RbTi2CP (P4mm)

RbTi2CP was built from KTi2CP (P4mm; itself a randomly generated crystal) by replacing K by Rb.

How was it computed?
VASP relaxed the cell in PBEsol, with PBE PAW potentials (C, P, Ti_sv, Rb_sv), a 520 eV cutoff, Gaussian smearing of 0.1 eV. A copy was also relaxed with the machine-learned potential PET-OMAD-S.

Computing times, on virtual CPUs of a shared server
Method | k-points | One run
PBEsol (VASP) | 9×9×6 | 3.1 min on 1 CPU
r2SCAN (VASP) | 9×9×6 | 7.8 min on 1 CPU
PET-OMAD-S | n/a | under 1 s on 1 CPU
One run is the wall time to compute the 5-atom cell from scratch, at fixed geometry with those k-points, plus any analysis of its bands, orbitals and charges, which differs between methods.

The formation energy's elemental references include diamond-cubic C and orthorhombic P.

Where are the atoms?
The crystal is tetragonal (P4mm). Its primitive cell in POSCAR format:
RbTi2CP
1.0
4.0382 0 0
0 4.0382 0
0 0 6.9269
C P Rb Ti
1 1 1 2
Direct
0.5 0.5 0.3652
0 0 0.6398
0.5 0.5 0.9321
0 0.5 0.4402
0.5 0 0.4402

Ti has 2 C at 2.08 and 2 P at 2.45 Å.

What does the calculation predict?
Property | Method and value
Formation energy (eV/atom) | PBEsol gives −0.422, PET-OMAD-S gives −0.420
Volume per atom (Å³) | PBEsol gives 22.59, PET-OMAD-S gives 22.64

It has no band gap in PBEsol.

What is known of its stability?
At 0 K, PET-OMAD-S finds almost no stiffness against one strain.